Relaxed surfaces of Y2MoO6 (P212121)

Miller indices refer to the conventional cell with roughly a = 5.2 Å, b = 8.6 Å, c = 20.8 Å. A slab's termination, or an adsorbate's site, needn't be the most stable one. Unless it was free, the lattice is the bulk crystal's, which may come from another functional.

A (101) slab (16 Mo, 96 O and 32 Y atoms), relaxed in r2SCAN:
144
Lattice="8.502 0 0 0 21.463 0 0 0 27.1574" pbc="T T F"
O 0.387 6.066 7.856
O 7.006 8.259 8.253
O 1.336 8.506 8.332
Y 2.241 13.214 8.596
O 1.533 17.731 8.692
Mo 8.471 7.446 8.914
O 3.473 11.543 8.872
O 7.646 19.322 8.88
Y 1.989 4.766 9.014
O 0.671 11.73 8.999
O 7.332 1.17 9.595
O 6.963 13.286 9.561
Y 5.282 7.582 9.691
O 0.393 3.433 9.78
Y 1.984 10.031 9.794
O 3.862 14.129 9.769
Mo 0.242 18.306 9.827
O 1.523 0.903 9.948
O 3.776 5.945 10.006
O 3.281 3.383 10.069
O 5.828 4.068 10.118
O 7.074 6.626 10.082
O 0.979 13.998 10.053
Y 3.325 17.881 10.052
Y 5.098 12.265 10.182
O 0.997 6.012 10.296
O 8.04 16.759 10.43
Mo 8.242 12.467 10.502
O 4.976 16.441 10.513
Y 6.655 20.761 10.492
Mo 0.135 1.811 10.67
O 0.47 8.485 10.687
O 3.488 8.677 10.724
O 6.962 11.186 10.937
O 1.583 19.046 10.858
Y 7.69 4.849 11.15
O 2.547 16.288 11.13
O 4.746 19.217 11.148
Y 3.279 1.438 11.183
Mo 4.507 4.409 11.224
O 5.889 8.838 11.375
O 1.007 11.08 11.5
Mo 4.029 15.029 11.467
O 7.651 19.102 11.456
O 3.804 11.098 11.625
Y 2.206 7.046 11.732
O 5.161 0.206 11.788
Y 0.724 15.288 11.835
O 8.073 0.251 11.884
O 5.293 13.715 11.924
O 7.506 2.769 11.957
O 1.582 2.299 12.147
Y 6.314 17.448 12.053
O 5.72 5.489 12.21
O 8.33 13.265 12.22
Y 7.894 9.461 12.332
O 2.66 14.065 12.3
O 2.696 21.033 12.319
O 4.463 2.946 12.358
Mo 4.494 9.566 12.368
O 3.197 5.268 12.593
Mo 4.117 19.997 12.829
O 0.462 5.436 12.946
Y 0.704 20.145 12.946
O 4.672 15.92 13.027
O 3.844 8.084 13.201
Y 1.968 12.102 13.2
O 7.519 15.966 13.153
Y 6.448 1.397 13.334
O 5.838 10.208 13.389
O 2.829 18.849 13.41
O 1.065 7.872 13.495
O 7.08 7.595 13.748
O 5.316 18.572 13.663
Y 2.197 3.584 13.824
O 1.587 16.236 13.769
O 3.268 10.478 14.005
Y 6.219 14.342 13.958
O 8.095 18.36 13.957
O 0.421 10.524 14.131
Y 4.955 6.299 14.211
O 4.713 21.008 14.211
Mo 8.368 6.448 14.328
O 7.448 21.176 14.564
O 0.212 2.036 14.8
O 6.947 5.411 14.839
Mo 0.243 16.878 14.789
Y 3.643 16.983 14.825
O 6.911 12.38 14.857
O 4.079 13.179 14.937
O 1.469 20.955 14.947
O 5.833 2.682 15.011
Y 2.063 8.996 15.105
O 3.255 2.212 15.201
O 1.042 12.729 15.234
O 3.822 4.73 15.274
Y 4.975 11.157 15.322
O 0.91 4.775 15.37
Y 6.457 19.399 15.425
O 8.055 15.347 15.533
O 3.4 7.342 15.701
Mo 8.28 11.415 15.69
O 5.258 15.365 15.657
O 1.638 17.606 15.783
Mo 0.256 0.573 15.934
Y 3.439 0.133 16.008
Y 7.53 3.544 15.974
O 0.495 7.228 16.009
O 6.798 10.156 16.027
O 2.711 15.258 16.221
O 5.834 7.398 16.299
O 7.739 17.767 16.434
Mo 4.386 3.171 16.488
O 4.721 17.959 16.471
O 0.725 10.003 16.644
Y 2.404 5.683 16.666
O 3.79 9.685 16.727
Mo 3.991 13.977 16.656
O 5.248 20.433 16.861
O 1.577 0.913 17.039
Y 0.847 14.179 16.975
O 7.532 1.598 17.088
Y 7.576 8.563 17.105
O 5.23 12.447 17.104
O 2.823 19.818 17.076
O 5.774 4.079 17.209
O 8.027 20.499 17.152
Mo 4.493 8.138 17.33
O 4.644 1.548 17.378
O 8.113 12.315 17.388
Y 6.235 16.414 17.363
Y 1.031 18.862 17.466
O 3.081 3.811 17.563
O 2.712 13.159 17.596
Y 6.24 0.215 18.143
O 4.922 14.715 18.158
Mo 4.22 18.998 18.244
O 3.396 7.122 18.277
O 7.724 14.902 18.286
O 5.784 8.713 18.465
Y 6.492 13.23 18.561
O 5.587 17.938 18.826
O 2.755 18.185 18.905
O 4.638 20.379 19.302

A (101) slab with CO added as an adsorbate (1 C, 16 Mo, 97 O and 32 Y atoms), relaxed in r2SCAN with the first 108 atoms held:
146
Lattice="8.502 0 0 0 21.463 0 0 0 27.1574" pbc="T T F"
O 0.387 6.066 6.606
O 7.006 8.259 7.003
O 1.336 8.506 7.082
Y 2.241 13.214 7.346
O 1.533 17.731 7.442
O 3.473 11.543 7.622
O 7.646 19.322 7.63
Mo 8.471 7.446 7.664
O 0.671 11.73 7.749
Y 1.989 4.766 7.764
O 7.332 1.17 8.345
O 6.963 13.286 8.311
Y 5.282 7.582 8.441
O 0.393 3.433 8.53
Y 1.984 10.031 8.544
O 3.862 14.129 8.519
Mo 0.242 18.306 8.577
O 1.523 0.903 8.698
O 3.281 3.383 8.819
O 3.776 5.945 8.756
O 7.074 6.626 8.832
O 0.979 13.998 8.803
Y 3.325 17.881 8.802
O 5.828 4.068 8.868
Y 5.098 12.265 8.932
O 0.997 6.012 9.046
O 8.04 16.759 9.18
Y 6.655 20.761 9.242
Mo 8.242 12.467 9.252
O 4.976 16.441 9.263
Mo 0.135 1.811 9.42
O 0.47 8.485 9.437
O 3.488 8.677 9.474
O 1.583 19.046 9.608
O 6.962 11.186 9.687
Y 3.279 1.438 9.933
Y 7.69 4.849 9.9
O 2.547 16.288 9.88
O 4.746 19.217 9.898
Mo 4.507 4.409 9.974
O 5.889 8.838 10.125
Mo 4.029 15.029 10.217
O 7.651 19.102 10.206
O 1.007 11.08 10.25
O 3.804 11.098 10.375
O 5.161 0.206 10.538
Y 2.206 7.046 10.482
O 8.073 0.251 10.634
Y 0.724 15.288 10.585
O 7.506 2.769 10.707
O 5.293 13.715 10.674
Y 6.314 17.448 10.803
O 1.582 2.299 10.897
O 5.72 5.489 10.96
O 8.33 13.265 10.97
O 2.66 14.065 11.05
O 4.463 2.946 11.108
Y 7.894 9.461 11.082
Mo 4.494 9.566 11.118
O 2.696 21.033 11.069
O 3.197 5.268 11.343
Mo 4.117 19.997 11.579
O 0.462 5.436 11.696
Y 0.704 20.145 11.696
O 4.672 15.92 11.777
Y 1.968 12.102 11.95
O 7.519 15.966 11.903
O 3.844 8.084 11.951
Y 6.448 1.397 12.084
O 5.838 10.208 12.139
O 1.065 7.872 12.245
O 2.829 18.849 12.16
O 5.316 18.572 12.413
O 7.08 7.595 12.498
O 1.587 16.236 12.519
Y 2.197 3.584 12.574
Y 6.219 14.342 12.708
O 8.095 18.36 12.707
O 3.268 10.478 12.755
O 0.421 10.524 12.881
Y 4.955 6.299 12.961
O 4.713 21.008 12.961
Mo 8.368 6.448 13.078
O 7.448 21.176 13.314
O 0.212 2.036 13.55
Mo 0.243 16.878 13.539
O 6.947 5.411 13.589
O 6.911 12.38 13.607
Y 3.643 16.983 13.575
O 4.079 13.179 13.687
O 1.469 20.955 13.697
O 5.833 2.682 13.761
Y 2.063 8.996 13.855
O 3.255 2.212 13.951
O 3.822 4.73 14.024
O 1.042 12.729 13.984
O 0.91 4.775 14.12
Y 4.975 11.157 14.072
Y 6.457 19.399 14.175
O 8.055 15.347 14.283
Mo 8.28 11.415 14.44
O 5.258 15.365 14.407
O 3.4 7.342 14.451
O 1.638 17.606 14.533
Mo 0.256 0.573 14.684
Y 7.53 3.544 14.724
O 0.495 7.228 14.759
O 6.798 10.156 14.777
Y 3.439 0.131 14.758
O 2.707 15.256 14.966
O 5.836 7.397 15.053
Mo 4.386 3.169 15.238
O 7.74 17.768 15.183
O 4.724 17.958 15.22
Y 2.404 5.681 15.415
O 0.726 10 15.394
Mo 3.986 13.983 15.403
O 3.787 9.686 15.482
O 5.248 20.433 15.61
Y 0.84 14.181 15.735
O 1.577 0.911 15.79
O 7.532 1.598 15.838
O 2.824 19.815 15.824
Y 7.578 8.566 15.857
O 5.215 12.432 15.859
O 8.028 20.499 15.902
O 5.773 4.078 15.959
O 4.643 1.548 16.128
Mo 4.492 8.137 16.079
O 8.116 12.31 16.137
Y 6.245 16.408 16.117
Y 1.032 18.861 16.218
O 3.081 3.81 16.312
O 2.711 13.167 16.357
Y 6.241 0.214 16.893
O 4.921 14.711 16.899
O 3.397 7.121 17.028
O 7.732 14.911 17.043
Mo 4.223 18.994 16.992
O 5.778 8.724 17.216
Y 6.486 13.216 17.316
O 5.588 17.934 17.576
O 2.757 18.182 17.654
O 4.641 20.375 18.05
C 4.557 11.668 18.503
O 3.628 11.061 18.669

A (101) slab with CO added as an adsorbate (1 C, 16 Mo, 97 O and 32 Y atoms), relaxed in r2SCAN with the first 108 atoms held:
146
Lattice="8.502 0 0 0 21.463 0 0 0 27.1574" pbc="T T F"
O 0.387 6.066 6.606
O 7.006 8.259 7.003
O 1.336 8.506 7.082
Y 2.241 13.214 7.346
O 1.533 17.731 7.442
O 3.473 11.543 7.622
O 7.646 19.322 7.63
Mo 8.471 7.446 7.664
O 0.671 11.73 7.749
Y 1.989 4.766 7.764
O 7.332 1.17 8.345
O 6.963 13.286 8.311
Y 5.282 7.582 8.441
O 0.393 3.433 8.53
Y 1.984 10.031 8.544
O 3.862 14.129 8.519
Mo 0.242 18.306 8.577
O 1.523 0.903 8.698
O 3.281 3.383 8.819
O 3.776 5.945 8.756
O 7.074 6.626 8.832
O 0.979 13.998 8.803
Y 3.325 17.881 8.802
O 5.828 4.068 8.868
Y 5.098 12.265 8.932
O 0.997 6.012 9.046
O 8.04 16.759 9.18
Y 6.655 20.761 9.242
Mo 8.242 12.467 9.252
O 4.976 16.441 9.263
Mo 0.135 1.811 9.42
O 0.47 8.485 9.437
O 3.488 8.677 9.474
O 1.583 19.046 9.608
O 6.962 11.186 9.687
Y 3.279 1.438 9.933
Y 7.69 4.849 9.9
O 2.547 16.288 9.88
O 4.746 19.217 9.898
Mo 4.507 4.409 9.974
O 5.889 8.838 10.125
Mo 4.029 15.029 10.217
O 7.651 19.102 10.206
O 1.007 11.08 10.25
O 3.804 11.098 10.375
O 5.161 0.206 10.538
Y 2.206 7.046 10.482
O 8.073 0.251 10.634
Y 0.724 15.288 10.585
O 7.506 2.769 10.707
O 5.293 13.715 10.674
Y 6.314 17.448 10.803
O 1.582 2.299 10.897
O 5.72 5.489 10.96
O 8.33 13.265 10.97
O 2.66 14.065 11.05
O 4.463 2.946 11.108
Y 7.894 9.461 11.082
Mo 4.494 9.566 11.118
O 2.696 21.033 11.069
O 3.197 5.268 11.343
Mo 4.117 19.997 11.579
O 0.462 5.436 11.696
Y 0.704 20.145 11.696
O 4.672 15.92 11.777
Y 1.968 12.102 11.95
O 7.519 15.966 11.903
O 3.844 8.084 11.951
Y 6.448 1.397 12.084
O 5.838 10.208 12.139
O 1.065 7.872 12.245
O 2.829 18.849 12.16
O 5.316 18.572 12.413
O 7.08 7.595 12.498
O 1.587 16.236 12.519
Y 2.197 3.584 12.574
Y 6.219 14.342 12.708
O 8.095 18.36 12.707
O 3.268 10.478 12.755
O 0.421 10.524 12.881
Y 4.955 6.299 12.961
O 4.713 21.008 12.961
Mo 8.368 6.448 13.078
O 7.448 21.176 13.314
O 0.212 2.036 13.55
Mo 0.243 16.878 13.539
O 6.947 5.411 13.589
O 6.911 12.38 13.607
Y 3.643 16.983 13.575
O 4.079 13.179 13.687
O 1.469 20.955 13.697
O 5.833 2.682 13.761
Y 2.063 8.996 13.855
O 3.255 2.212 13.951
O 3.822 4.73 14.024
O 1.042 12.729 13.984
O 0.91 4.775 14.12
Y 4.975 11.157 14.072
Y 6.457 19.399 14.175
O 8.055 15.347 14.283
Mo 8.28 11.415 14.44
O 5.258 15.365 14.407
O 3.4 7.342 14.451
O 1.638 17.606 14.533
Mo 0.256 0.573 14.684
Y 7.53 3.544 14.724
O 0.495 7.228 14.759
O 6.798 10.156 14.777
Y 3.368 0.242 14.693
O 2.733 15.27 14.99
O 5.831 7.385 15.066
Mo 4.395 3.251 15.233
O 7.742 17.846 15.226
O 4.837 17.987 15.291
Y 2.367 5.731 15.418
O 0.734 9.995 15.399
Mo 4.002 13.965 15.414
O 3.799 9.677 15.482
Y 0.865 14.156 15.711
O 4.987 20.401 15.654
O 7.74 20.513 15.781
Y 7.583 8.578 15.853
O 5.226 12.423 15.865
O 1.57 0.023 16.037
O 7.813 1.717 16.024
O 5.788 4.08 15.995
Y 0.975 19.21 15.973
O 4.609 1.57 16.095
Mo 4.5 8.137 16.094
Y 6.376 16.291 16.05
O 8.128 12.306 16.166
O 3.076 3.833 16.311
O 2.724 13.161 16.365
Y 6.265 0.363 16.789
O 4.971 14.695 16.894
O 3.387 7.117 17.031
Mo 4.638 18.97 17.003
O 7.759 14.863 17.067
O 5.787 8.714 17.23
O 2.881 18.904 17.233
Y 6.511 13.17 17.316
O 5.529 17.609 17.725
O 5.373 20.224 18.099
O 8.403 18.604 18.18
C 7.794 18.383 19.153
O 7.253 18.175 20.147
